Relaxed point defects in K2GaLi3Se4 (Ibam)

Each is one defect in a periodic cell, named by the atoms that it adds and removes. Nearby atoms may have rearranged, and its site needn't be the most stable one. Unless it was free, the lattice is the bulk crystal's, which may come from another functional.

K in place of one Se atom (Ga6K13Li18Se23, charge +1), relaxed in r2SCAN:
60
Lattice="0 11.7898 0 -8.874 5.8949 -6.8776 -8.874 5.8949 6.8776" pbc="T T T"
Se -10.392 10.24 -4.89
Se -7.283 13.208 -4.923
Se -10.124 16.409 -4.867
Ga -11.783 11.724 -3.483
Li -8.856 11.767 -3.55
Ga -5.991 11.779 -3.473
Li -11.756 14.848 -3.528
Li -8.841 14.759 -3.471
Ga -8.631 6.137 -3.382
Li -11.83 8.699 -3.382
Li -5.997 14.823 -3.388
Li -11.729 17.692 -3.411
Li -9.017 8.892 -3.133
Li -5.953 5.784 -3.023
Li -5.718 8.943 -2.949
Se -4.587 13.149 -2.076
Se -10.364 13.168 -2.148
Se -13.175 10.371 -2.019
Se -7.353 10.411 -1.971
Se -13.409 16.266 -2.025
Se -4.3 7.295 -1.895
Se -10.353 7.296 -1.835
Se -7.532 16.148 -1.829
K -12.893 13.196 -0.29
K -16.405 16.613 -0.248
K -1.827 1.372 -0.107
K -16.318 21.841 -0.129
K -10.312 10.278 0.021
K -7.432 13.23 -0.003
K -10.326 16.281 -0.031
K -13.24 19.094 -0.031
K -4.525 4.424 0.068
K -7.449 7.274 0.078
K -1.535 7.355 0.075
K -4.41 10.336 0.129
K -15.753 13.607 1.187
Se -4.329 7.26 2.046
Se -7.299 10.329 2.041
Se -13.414 10.566 2.03
Se -10.485 13.189 1.974
Se -4.533 13.187 2.005
Se -13.584 16.111 2.009
Se -10.293 7.287 2.089
Se -7.527 16.338 2.093
Li -11.927 8.794 3.399
Ga -11.88 11.829 3.421
Li -8.905 11.787 3.384
Ga -5.896 11.771 3.404
Li -8.911 14.665 3.392
Li -11.837 14.764 3.414
Li -5.9 14.833 3.398
Li -11.9 17.619 3.407
Li -5.921 5.896 3.515
Li -5.916 8.744 3.491
Li -8.919 8.915 3.487
Ga -8.942 17.665 3.519
Se -10.53 10.4 4.83
Se -7.298 13.232 4.763
Se -10.326 16.222 4.872
Se -7.553 7.297 4.99

K in place of one Se atom (Ga6K13Li18Se23, charge +3), loosely relaxed in r2SCAN:
60
Lattice="0 11.7898 0 -8.874 5.8949 -6.8776 -8.874 5.8949 6.8776" pbc="T T T"
K -7.422 7.38 -5.381
Se -7.279 13.186 -5.058
Se -9.94 16.559 -4.953
Se -10.364 10.263 -4.938
Li -11.89 8.738 -3.578
Li -8.823 11.812 -3.623
Ga -5.984 11.786 -3.569
Li -8.783 14.593 -3.615
Li -5.97 14.776 -3.609
Li -11.864 17.762 -3.605
Ga -11.744 11.757 -3.49
Li -11.765 14.826 -3.512
Li -5.593 9.029 -2.981
Li -9.216 9.233 -3.008
Li -5.703 5.63 -2.882
Ga -9.187 17.313 -2.898
Se -10.324 13.212 -2.164
Se -4.658 13.208 -2.154
Se -13.307 16.328 -2.118
Se -13.08 10.34 -2.044
Se -7.328 10.398 -2.045
Se -10.272 7.297 -1.931
Se -4.3 7.317 -1.891
Se -7.52 16.137 -1.858
K -1.909 1.528 -0.343
K -13 13.271 -0.292
K -16.276 16.491 -0.31
K -16.135 21.819 -0.331
K -13.25 19.064 -0.062
K -1.464 7.271 -0.046
K -7.445 13.16 -0.001
K -4.46 10.346 0.051
K -4.448 4.471 0.169
K -7.373 7.356 0.202
K -10.346 10.386 0.169
K -10.419 16.214 0.284
Se -4.56 13.208 1.883
Se -4.283 7.287 2.037
Se -7.292 10.314 2.02
Se -13.45 10.64 1.994
Se -10.47 13.229 1.975
Se -13.55 16.111 1.964
Se -10.271 7.301 2.098
Se -7.501 16.366 2.12
Li -11.939 8.83 3.349
Ga -5.892 11.779 3.339
Li -8.886 11.787 3.372
Ga -11.859 11.872 3.399
Li -8.877 14.671 3.419
Li -11.797 14.789 3.432
Li -5.888 14.821 3.372
Li -11.906 17.649 3.415
Li -5.868 5.913 3.534
Li -5.884 8.765 3.491
Li -8.893 8.922 3.499
Ga -8.905 17.701 3.558
Se -7.259 13.195 4.737
Se -10.543 10.412 4.79
Se -10.305 16.261 4.907
Se -7.506 7.322 5.064

Li in place of one Se atom (Ga6K12Li19Se23, charge +3), loosely relaxed in r2SCAN:
60
Lattice="0 11.7898 0 -8.874 5.8949 -6.8776 -8.874 5.8949 6.8776" pbc="T T T"
Se -9.963 16.547 -5.01
Se -10.423 10.417 -4.883
Se -7.24 13.186 -4.937
Li -8.769 14.62 -3.553
Li -11.859 17.792 -3.559
Li -11.875 8.823 -3.509
Li -8.832 11.847 -3.488
Ga -5.921 11.798 -3.472
Li -5.888 14.781 -3.509
Ga -11.771 11.847 -3.416
Li -11.802 14.846 -3.45
Li -9.026 9.134 -3.277
Li -5.681 8.949 -3.186
Li -5.738 5.757 -3.147
Ga -9.087 17.436 -3.038
Se -10.355 13.296 -2.076
Se -4.321 7.333 -1.95
Se -10.21 7.355 -2.008
Se -13.075 10.395 -1.982
Se -7.299 10.373 -2.04
Se -4.613 13.222 -2.037
Se -13.278 16.347 -2.047
Se -7.471 16.242 -1.94
K -2.1 1.993 -0.074
K -13.118 13.292 -0.084
K -16.232 16.385 -0.101
K -15.636 21.651 -0.061
K -1.444 7.31 -0.011
K -4.477 10.372 0.034
K -7.421 13.166 0.046
K -13.109 18.991 0.026
K -10.293 10.441 0.111
K -4.576 4.646 0.168
K -7.368 7.426 0.173
K -10.35 16.191 0.225
Se -13.239 10.507 2.044
Se -10.413 13.245 2.037
Se -4.583 13.244 1.98
Se -13.419 16.237 2.02
Se -10.231 7.328 2.106
Se -4.34 7.348 2.11
Se -7.27 10.326 2.108
Se -7.476 16.354 2.124
Li -11.86 8.83 3.445
Ga -5.886 11.796 3.442
Li -11.799 14.811 3.446
Ga -8.886 5.914 3.513
Li -8.842 11.804 3.458
Ga -11.792 11.867 3.452
Li -8.816 14.662 3.487
Li -5.883 14.839 3.465
Li -11.864 17.715 3.476
Li -5.889 5.914 3.597
Li -5.875 8.797 3.578
Li -8.89 8.935 3.568
Se -10.481 10.453 4.879
Se -7.234 13.197 4.865
Se -10.29 16.261 4.913
Se -7.585 7.234 5.178
Li -9.06 17.507 6.56

Ga in place of one Se atom (Ga7K12Li18Se23, charge +3), loosely relaxed in r2SCAN:
60
Lattice="0 11.7898 0 -8.874 5.8949 -6.8776 -8.874 5.8949 6.8776" pbc="T T T"
Ga -7.79 6.98 -5.74
Se -9.696 16.814 -5.131
Se -10.431 10.347 -4.966
Se -7.276 13.205 -5.011
Li -11.877 8.798 -3.577
Li -8.846 11.821 -3.587
Li -8.752 14.653 -3.598
Li -5.928 14.798 -3.587
Li -11.812 17.809 -3.618
Ga -11.762 11.781 -3.477
Ga -5.958 11.8 -3.54
Li -11.831 14.783 -3.479
Li -9.007 9.072 -3.363
Li -5.843 5.798 -3.264
Li -5.772 8.896 -3.339
Ga -9.046 17.498 -2.969
Se -10.348 13.276 -2.169
Se -7.329 10.368 -2.11
Se -4.681 13.234 -2.093
Se -13.229 16.349 -2.115
Se -4.394 7.319 -2.019
Se -10.245 7.381 -1.97
Se -13.072 10.364 -2.01
Se -7.472 16.218 -1.911
K -2.025 1.653 -0.282
K -15.977 21.659 -0.286
K -1.503 7.257 -0.077
K -4.555 10.326 -0.072
K -13.062 13.291 -0.125
K -16.219 16.407 -0.111
K -7.455 13.14 0.004
K -13.185 19.052 -0.009
K -4.521 4.542 0.071
K -10.299 10.42 0.06
K -7.373 7.363 0.204
K -10.366 16.222 0.261
Se -13.326 10.512 1.944
Se -4.578 13.203 1.904
Se -10.444 13.223 2.004
Se -13.423 16.255 1.97
Se -4.352 7.296 2.067
Se -7.287 10.257 2.1
Se -10.206 7.286 2.229
Se -7.508 16.366 2.241
Li -11.92 8.82 3.403
Ga -11.868 11.845 3.392
Li -8.886 11.765 3.417
Ga -5.873 11.763 3.371
Li -11.828 14.806 3.442
Li -5.881 14.786 3.43
Li -5.81 8.812 3.524
Li -8.887 14.623 3.503
Li -11.9 17.661 3.507
Li -5.852 5.876 3.591
Li -8.921 8.945 3.595
Ga -8.96 17.615 3.684
Se -10.558 10.433 4.842
Se -7.243 13.125 4.799
Se -10.344 16.199 5.016
Se -7.598 7.209 5.413

Ga in place of one Se atom (Ga7K12Li18Se23, charge -1, atomic moments summing to 0.8 μB), relaxed in r2SCAN:
60
Lattice="0 11.7898 0 -8.874 5.8949 -6.8776 -8.874 5.8949 6.8776" pbc="T T T"
Ga -7.382 7.448 -5.163
Se -7.275 13.213 -4.854
Se -10.317 16.197 -4.893
Se -10.483 10.381 -4.848
Ga -8.74 6.012 -3.627
Li -5.837 8.837 -3.472
Li -8.87 11.792 -3.452
Li -11.853 14.799 -3.466
Li -5.957 5.874 -3.381
Li -11.831 8.749 -3.397
Li -8.904 8.905 -3.399
Ga -11.863 11.778 -3.442
Ga -5.884 11.808 -3.448
Li -8.896 14.71 -3.431
Li -5.931 14.822 -3.381
Li -11.768 17.668 -3.441
Se -10.29 7.312 -1.98
Se -4.316 7.329 -2.017
Se -13.241 10.38 -2.009
Se -7.261 10.398 -2.02
Se -10.477 13.179 -2.025
Se -4.512 13.193 -1.993
Se -7.507 16.218 -1.959
Se -13.419 16.272 -2.016
K -7.409 7.302 -0.098
K -10.341 16.304 -0.087
K -1.566 1.382 0
K -4.51 4.465 -0.013
K -1.495 7.345 0.048
K -10.344 10.319 -0.03
K -4.399 10.334 0.035
K -13.283 13.23 -0.024
K -7.418 13.236 -0.029
K -16.261 16.319 -0.008
K -13.244 19.136 -0.022
K -16.289 22.075 -0.004
Se -10.237 7.329 2.002
Se -4.387 7.28 2.021
Se -13.21 10.374 2.035
Se -7.294 10.374 2.023
Se -10.453 13.181 1.997
Se -4.542 13.196 2.013
Se -7.509 16.27 1.986
Se -13.349 16.35 1.995
Ga -8.872 5.898 3.413
Li -5.954 5.884 3.448
Li -11.828 8.77 3.446
Ga -11.838 11.793 3.435
Li -8.877 11.787 3.441
Ga -5.905 11.785 3.434
Li -8.873 14.656 3.41
Li -11.812 14.827 3.404
Li -5.921 14.817 3.418
Li -11.801 17.705 3.438
Li -5.941 8.749 3.467
Li -8.881 8.914 3.459
Se -10.242 16.261 4.832
Se -7.537 7.273 4.878
Se -10.467 10.396 4.877
Se -7.288 13.206 4.851

Ga in place of one Se atom (Ga7K12Li18Se23, charge -3), loosely relaxed in r2SCAN:
60
Lattice="0 11.7898 0 -8.874 5.8949 -6.8776 -8.874 5.8949 6.8776" pbc="T T T"
Ga -7.321 7.579 -5.217
Se -10.42 16.085 -4.925
Se -10.512 10.409 -4.804
Se -7.272 13.206 -4.815
Ga -8.643 6.203 -3.942
Li -6.034 5.916 -3.471
Li -5.907 8.784 -3.452
Li -11.902 14.774 -3.465
Li -8.879 8.846 -3.442
Ga -11.916 11.798 -3.434
Li -8.89 11.796 -3.403
Ga -5.876 11.809 -3.397
Li -8.897 14.79 -3.392
Li -11.683 17.664 -3.414
Li -11.828 8.759 -3.341
Li -5.909 14.828 -3.339
Se -4.256 7.323 -1.965
Se -13.303 10.396 -1.987
Se -10.521 13.189 -1.989
Se -4.451 13.182 -1.966
Se -13.436 16.254 -1.984
Se -10.382 7.382 -1.879
Se -7.261 10.46 -1.941
Se -7.418 16.135 -1.883
K -7.444 7.245 -0.271
K -10.348 10.293 -0.057
K -10.299 16.328 -0.14
K -1.507 1.362 0.042
K -4.531 4.456 -0.026
K -4.384 10.328 0.046
K -13.308 13.201 0.033
K -7.401 13.267 -0.025
K -16.283 16.324 0.038
K -13.255 19.143 -0.003
K -1.49 7.342 0.095
K -16.326 22.157 0.077
Se -10.249 7.333 1.978
Se -4.483 7.285 2.029
Se -7.304 10.376 2.049
Se -10.44 13.166 2.017
Se -4.54 13.187 2.045
Se -7.505 16.204 1.968
Se -13.345 16.352 2.038
Se -13.146 10.325 2.057
Ga -8.848 5.904 3.381
Li -8.871 14.65 3.422
Li -11.819 14.816 3.426
Li -5.927 14.806 3.435
Li -11.773 17.703 3.438
Li -6.009 5.867 3.452
Li -5.979 8.734 3.507
Li -11.792 8.751 3.462
Li -8.88 8.876 3.467
Ga -11.834 11.774 3.467
Li -8.875 11.777 3.463
Ga -5.897 11.777 3.461
Se -10.228 16.248 4.811
Se -7.557 7.256 4.912
Se -10.434 10.379 4.908
Se -7.297 13.198 4.878

Ga in place of one Se atom (Ga7K12Li18Se23, charge -2, atomic moments summing to 0.4 μB), loosely relaxed in r2SCAN:
60
Lattice="0 11.7898 0 -8.874 5.8949 -6.8776 -8.874 5.8949 6.8776" pbc="T T T"
Ga -7.4 7.518 -5.207
Se -10.345 16.168 -4.891
Se -10.524 10.407 -4.824
Se -7.274 13.211 -4.819
Ga -8.725 6.116 -3.775
Li -5.994 5.863 -3.499
Li -5.853 8.776 -3.507
Li -8.945 8.875 -3.498
Li -11.874 14.8 -3.459
Li -11.834 8.765 -3.353
Ga -11.901 11.807 -3.442
Li -8.894 11.789 -3.427
Ga -5.884 11.789 -3.426
Li -8.886 14.753 -3.392
Li -11.733 17.682 -3.414
Li -5.911 14.816 -3.341
Se -4.298 7.303 -2.011
Se -13.276 10.4 -1.988
Se -7.269 10.381 -2.021
Se -10.5 13.198 -2.003
Se -4.491 13.162 -1.967
Se -13.426 16.275 -2
Se -10.318 7.346 -1.92
Se -7.455 16.189 -1.919
K -7.417 7.274 -0.165
K -10.34 10.3 -0.057
K -10.309 16.306 -0.117
K -1.559 1.417 0.045
K -4.535 4.475 -0.024
K -13.297 13.207 0.027
K -7.41 13.248 -0.039
K -16.292 16.324 0.024
K -13.237 19.13 -0.004
K -1.504 7.352 0.086
K -4.392 10.328 0.054
K -16.267 22.119 0.077
Se -10.221 7.31 2.028
Se -4.447 7.318 2.022
Se -13.14 10.301 2.045
Se -7.296 10.384 2.043
Se -10.445 13.17 2.015
Se -4.546 13.2 2.045
Se -13.344 16.341 2.016
Se -7.513 16.258 2.004
Ga -8.861 5.888 3.443
Ga -11.833 11.767 3.448
Li -8.875 14.651 3.431
Li -11.813 14.812 3.424
Li -5.926 14.823 3.443
Li -5.972 5.89 3.457
Li -11.798 8.739 3.481
Li -5.96 8.753 3.493
Li -8.874 8.905 3.476
Li -8.876 11.786 3.461
Ga -5.905 11.789 3.457
Li -11.789 17.687 3.455
Se -7.543 7.268 4.909
Se -10.448 10.39 4.901
Se -7.291 13.207 4.875
Se -10.234 16.246 4.855

Ga in place of one K atom (Ga7K11Li18Se24, charge +2), loosely relaxed in r2SCAN:
60
Lattice="0 11.7898 0 -8.874 5.8949 -6.8776 -8.874 5.8949 6.8776" pbc="T T T"
Se -7.229 13.007 -5.102
Se -7.549 7.225 -4.913
Se -10.562 10.372 -4.906
Se -10.367 16.265 -4.828
Li -8.921 8.881 -3.566
Li -5.949 5.861 -3.493
Li -6.048 8.701 -3.525
Li -8.944 11.682 -3.522
Ga -11.876 11.769 -3.452
Li -8.989 14.67 -3.467
Li -5.855 14.809 -3.527
Ga -8.875 17.637 -3.467
Li -11.823 8.786 -3.417
Ga -5.962 11.747 -3.366
Li -11.823 14.731 -3.424
Li -11.822 17.747 -3.393
Se -4.407 7.342 -2.096
Se -7.332 10.344 -2.053
Se -10.43 13.161 -2.055
Se -4.585 13.169 -2.069
Se -7.5 16.151 -2.103
Se -10.194 7.282 -2.02
Se -13.211 10.386 -1.978
Se -13.622 16.362 -1.773
K -1.443 1.553 -0.005
K -4.529 4.489 -0.009
K -1.596 7.234 -0.01
K -7.356 7.275 -0.006
K -4.389 10.325 -0.006
K -10.211 10.484 -0.005
K -13.437 13.145 -0.003
K -7.418 13.231 -0.001
K -10.256 16.191 -0.004
Ga -15.048 17.458 0
K -12.706 19.601 -0.01
K -16.357 22.179 -0.009
Se -13.616 16.356 1.777
Se -10.198 7.28 2.006
Se -7.327 10.344 2.043
Se -13.207 10.383 1.964
Se -10.426 13.16 2.044
Se -4.41 7.345 2.085
Se -4.58 13.167 2.063
Se -7.504 16.151 2.095
Li -11.826 8.782 3.404
Ga -11.87 11.768 3.441
Ga -5.963 11.751 3.359
Li -11.826 14.733 3.406
Li -11.828 17.745 3.38
Li -5.955 5.862 3.48
Li -6.053 8.701 3.517
Li -8.919 8.878 3.548
Li -8.941 11.681 3.51
Li -8.99 14.666 3.462
Li -5.856 14.808 3.515
Ga -8.882 17.635 3.457
Se -10.371 16.263 4.816
Se -7.555 7.226 4.903
Se -10.559 10.366 4.892
Se -7.224 13.008 5.09

Ga in place of one Li atom (Ga17K32Li47Se64, charge +2), relaxed in r2SCAN:
160
Lattice="-11.8321 11.7898 0 -11.8321 -11.7898 0 0 11.7898 13.7551" pbc="T T T"
Se -16.067 -4.565 2.007
Se -10.285 -4.47 1.968
Se -19.177 -1.353 2.022
Se -13.204 -1.404 2.01
Se -7.283 -1.416 2.04
Se -16.38 1.426 2.012
Se -10.457 1.418 2.011
Se -4.55 1.43 1.982
Se -19.351 4.452 1.985
Se -13.421 4.501 2.016
Se -7.494 4.503 2.009
Se -16.18 7.317 2.034
Se -10.248 7.323 2.011
Se -13.188 10.399 1.982
Se -13.315 -7.349 2.065
Se -22.375 1.544 2.091
Ga -8.861 -5.858 3.299
Li -2.991 0.005 3.327
Ga -11.831 -8.689 3.438
Li -11.832 -5.749 3.439
Li -11.832 -2.963 3.438
Li -14.769 -2.852 3.435
Li -8.894 -2.852 3.445
Ga -17.74 0.018 3.432
Li -14.785 0.014 3.436
Ga -11.831 0.017 3.437
Li -8.878 0.014 3.439
Ga -5.923 0.018 3.441
Li -14.78 2.883 3.445
Li -8.882 2.884 3.434
Li -3.075 2.879 3.397
Li -11.83 3.037 3.438
Li -5.954 3.029 3.42
Li -17.748 5.884 3.441
Ga -14.788 5.904 3.443
Li -11.83 5.895 3.439
Ga -8.873 5.905 3.438
Li -5.913 5.885 3.437
Li -11.831 8.725 3.439
Li -5.913 8.769 3.411
Li -14.791 8.915 3.448
Li -8.871 8.916 3.432
Ga -11.833 11.677 3.44
Li -20.589 2.88 3.48
Li -17.709 3.028 3.456
Li -17.749 8.768 3.465
Li -8.841 11.795 3.548
Ga -2.969 5.934 3.579
Se -16.381 -1.415 4.836
Se -22.18 4.44 4.812
Se -7.481 7.319 4.845
Se -13.121 13.335 4.786
Se -13.377 -4.47 4.91
Se -10.459 -1.403 4.866
Se -19.114 1.429 4.893
Se -13.205 1.417 4.864
Se -7.282 1.425 4.863
Se -16.169 4.501 4.87
Se -10.241 4.501 4.863
Se -4.311 4.452 4.892
Se -19.427 7.224 4.871
Se -13.413 7.322 4.867
Se -16.318 10.437 4.854
Se -10.475 10.399 4.897
K -13.335 -1.383 6.909
K -7.425 -1.395 6.896
K -16.211 1.43 6.896
K -10.332 1.442 6.888
K -13.279 4.468 6.881
K -7.4 4.471 6.902
K -16.268 7.317 6.911
K -10.372 7.287 6.91
K -4.489 7.357 6.94
K -7.375 10.348 6.924
K -10.393 -4.358 6.975
K -19.086 4.458 6.971
K -13.365 10.255 6.996
K -16.319 13.231 6.961
K -10.26 13.199 7.021
K -13.33 16.303 7.041
Se -13.211 13.194 8.844
Se -10.237 16.292 8.839
Se -10.458 -1.394 8.907
Se -13.192 1.424 8.923
Se -7.299 1.411 8.903
Se -16.151 4.495 8.912
Se -10.256 4.48 8.915
Se -4.339 4.496 8.893
Se -19.321 7.317 8.874
Se -13.422 7.3 8.911
Se -7.502 7.308 8.888
Se -1.59 7.321 8.897
Se -16.382 10.379 8.885
Se -10.459 10.377 8.88
Se -4.537 10.388 8.895
Se -7.284 13.204 8.889
Ga -11.828 0.004 10.337
Li -14.789 2.88 10.331
Li -8.874 2.869 10.329
Li -17.749 3.03 10.316
Li -5.917 3.033 10.317
Ga -20.7 5.905 10.288
Li -17.749 5.908 10.316
Ga -14.797 5.907 10.344
Li -11.837 5.9 10.326
Ga -8.872 5.902 10.311
Li -5.917 5.903 10.316
Ga -2.961 5.903 10.323
Li -17.749 8.769 10.317
Li -11.831 8.771 10.314
Li -5.918 8.771 10.317
Li -20.696 8.926 10.308
Li -14.802 8.927 10.323
Li -8.874 8.927 10.308
Li -2.961 8.928 10.324
Li -20.704 11.794 10.332
Ga -17.75 11.79 10.316
Li -14.794 11.794 10.302
Ga -11.838 11.795 10.296
Li -8.876 11.794 10.316
Ga -5.918 11.793 10.316
Li -2.958 11.794 10.318
Li -14.792 14.659 10.303
Li -8.877 14.668 10.302
Li -11.833 14.822 10.283
Li -11.829 17.689 10.304
Li -11.835 20.56 10.32
Li -11.832 3.031 10.351
Se -7.494 4.495 11.741
Se -10.244 7.32 11.736
Se -4.332 7.309 11.745
Se -19.116 10.379 11.748
Se -13.208 10.397 11.726
Se -7.298 10.388 11.738
Se -16.366 13.201 11.729
Se -10.474 13.214 11.71
Se -4.551 13.204 11.743
Se -13.409 16.27 11.719
Se -7.515 16.284 11.722
Se -10.243 19.088 11.72
Se -10.453 1.403 11.789
Se -13.429 4.503 11.793
Se -16.176 7.318 11.759
Se -1.375 10.376 11.753
K -10.335 4.515 13.594
K -22.131 10.256 13.638
K -1.574 13.197 13.611
K -13.272 7.432 13.658
K -7.342 7.356 13.693
K -4.458 10.35 13.709
K -16.238 10.395 13.733
K -10.33 10.404 13.722
K -19.175 13.234 13.67
K -13.333 13.233 13.747
K -7.456 13.22 13.737
K -4.578 16.247 13.663
K -16.262 16.262 13.729
K -10.385 16.259 13.748
K -13.291 19.076 13.725
K -7.395 19.108 13.723

One Li vacancy (Ga16K32Li47Se64, charge -1), relaxed in r2SCAN:
159
Lattice="-11.8321 11.7898 0 -11.8321 -11.7898 0 0 11.7898 13.7551" pbc="T T T"
K -10.38 -7.367 0.029
K -16.298 -7.322 0.002
K -13.279 -4.468 0.004
K -7.376 -4.492 0.017
K -16.254 -1.408 0.025
K -10.33 -1.43 0
K -4.394 -1.43 0.012
K -13.351 1.428 0.015
K -7.415 1.429 0.006
K -1.492 1.409 0.027
K -16.302 4.438 0.021
K -10.371 4.492 0.015
K -13.275 7.351 0.02
K -7.367 7.366 0.028
K -22.125 -1.389 0.093
K -19.282 1.39 0.094
Se -19.069 -1.439 1.945
Se -22.341 1.439 1.946
Se -13.426 -7.301 2.008
Se -16.151 -4.489 2.008
Se -10.242 -4.504 2.017
Se -13.202 -1.409 2.019
Se -7.287 -1.413 2.017
Se -16.389 1.411 2.029
Se -10.455 1.412 2.017
Se -4.542 1.408 2.018
Se -19.331 4.443 2.027
Se -13.408 4.491 2.014
Se -7.503 4.504 2.017
Se -16.168 7.298 2.014
Se -10.246 7.346 2.026
Se -13.189 10.377 2.028
Li -11.835 -8.786 3.394
Ga -14.788 -5.895 3.435
Li -11.828 -5.916 3.445
Li -11.83 -3.036 3.434
Li -8.872 -2.887 3.438
Ga -17.851 0 3.439
Li -14.829 -0.001 3.438
Ga -11.833 0 3.439
Li -8.871 -0.001 3.438
Ga -5.91 0 3.438
Li -20.705 2.674 3.439
Li -14.8 2.866 3.427
Li -8.872 2.887 3.44
Li -11.83 3.035 3.442
Li -5.914 3.036 3.433
Ga -20.705 5.851 3.439
Li -17.749 5.873 3.433
Ga -14.788 5.895 3.443
Li -11.829 5.917 3.434
Ga -8.873 5.938 3.438
Li -5.917 5.917 3.444
Li -17.746 8.753 3.443
Li -5.912 8.786 3.395
Li -14.777 8.924 3.427
Li -8.873 9.114 3.439
Li -14.749 11.789 3.438
Ga -11.73 11.79 3.438
Li -14.8 -2.865 3.452
Li -2.945 2.866 3.451
Li -17.744 3.003 3.482
Li -11.835 8.786 3.482
Se -16.39 -1.411 4.85
Se -13.19 13.202 4.849
Se -13.409 -4.491 4.864
Se -10.456 -1.413 4.86
Se -19.069 1.438 4.931
Se -13.203 1.408 4.858
Se -7.288 1.412 4.86
Se -22.079 4.443 4.85
Se -16.153 4.488 4.869
Se -10.243 4.504 4.859
Se -4.338 4.491 4.863
Se -19.335 7.286 4.86
Se -13.427 7.301 4.87
Se -7.5 7.346 4.85
Se -16.375 10.381 4.859
Se -10.511 10.351 4.932
K -19.198 4.424 6.848
K -10.38 7.367 6.849
K -7.451 10.401 6.784
K -10.294 13.179 6.784
K -13.351 -1.429 6.864
K -7.415 -1.43 6.872
K -16.255 1.407 6.851
K -10.331 1.43 6.876
K -1.443 4.438 6.856
K -13.28 4.468 6.872
K -7.376 4.492 6.859
K -22.203 7.298 6.863
K -16.299 7.322 6.876
K -4.471 7.353 6.856
K -13.324 10.381 6.851
K -16.226 13.22 6.865
Se -10.461 -1.412 8.877
Se -13.206 1.406 8.885
Se -7.286 1.412 8.876
Se -16.162 4.484 8.895
Se -10.247 4.49 8.884
Se -4.331 4.487 8.89
Se -19.332 7.299 8.885
Se -13.417 7.305 8.896
Se -7.506 7.307 8.895
Se -1.584 7.302 8.891
Se -16.374 10.383 8.885
Se -10.455 10.384 8.91
Se -4.549 10.382 8.897
Se -13.199 13.196 8.896
Se -7.293 13.195 8.909
Se -10.241 16.272 8.895
Ga -11.831 -0.002 10.308
Li -8.874 0.001 10.306
Li -14.791 2.864 10.316
Li -8.873 2.867 10.308
Li -17.75 3.024 10.322
Li -11.831 3.024 10.311
Li -5.919 3.024 10.315
Li -17.75 5.894 10.316
Ga -14.79 5.895 10.316
Li -11.83 5.894 10.316
Ga -8.877 5.895 10.316
Li -5.919 5.894 10.316
Ga -2.959 5.895 10.316
Li -17.75 8.767 10.311
Li -11.831 8.766 10.322
Li -5.92 8.766 10.318
Li -20.708 8.922 10.309
Li -14.791 8.925 10.316
Li -8.873 8.922 10.323
Li -2.959 8.922 10.316
Ga -17.751 11.792 10.307
Li -14.791 11.792 10.317
Ga -11.831 11.791 10.325
Li -8.874 11.79 10.327
Ga -5.918 11.787 10.325
Li -2.959 11.788 10.317
Li -14.791 14.657 10.315
Li -8.876 14.657 10.323
Li -11.83 14.814 10.318
Li -11.83 17.684 10.316
Ga -8.873 17.685 10.316
Li -11.83 20.556 10.316
Se -10.455 1.406 11.723
Se -13.419 4.485 11.737
Se -7.507 4.483 11.738
Se -16.163 7.305 11.736
Se -10.248 7.299 11.747
Se -4.332 7.302 11.741
Se -19.126 10.385 11.722
Se -13.208 10.383 11.747
Se -1.368 10.383 11.736
Se -16.382 13.197 11.736
Se -4.543 13.196 11.748
Se -13.418 16.277 11.742
Se -7.501 16.28 11.748
Se -10.242 19.097 11.737
Se -7.288 10.378 11.756
Se -10.462 13.202 11.755
